Relaxed surfaces of SiTeS (P21/c)

Miller indices refer to the conventional cell with roughly a = 8.3 Å, b = 8.8 Å, c = 5.9 Å, beta = 126.0°. A slab's termination, or an adsorbate's site, needn't be the most stable one. Unless it was free, the lattice is the bulk crystal's, which may come from another functional.

A (100) slab (8 S, 8 Si and 8 Te atoms), relaxed in r2SCAN+rVV10:
24
Lattice="5.8555 0 0 0 8.9071 0 0 0 24.1208" pbc="T T F"
Te 3.759 5.364 7.119
Te 0.831 7.997 7.119
S 3.651 1.369 7.327
S 0.724 3.084 7.327
Si 1.636 1.288 8.053
Si 4.564 3.166 8.053
Si 3.369 5.73 9.569
Si 0.441 7.63 9.569
S 1.35 5.829 10.293
S 4.278 7.532 10.293
Te 1.224 0.932 10.508
Te 4.152 3.522 10.508
Te 4.806 5.385 13.613
Te 1.878 7.975 13.613
S 4.68 1.375 13.828
S 1.752 3.078 13.828
Si 2.661 1.277 14.552
Si 5.589 3.177 14.552
Si 4.394 5.741 16.068
Si 1.466 7.619 16.068
S 2.379 5.823 16.794
S 5.306 7.538 16.794
Te 2.271 0.91 17.002
Te 5.199 3.543 17.002
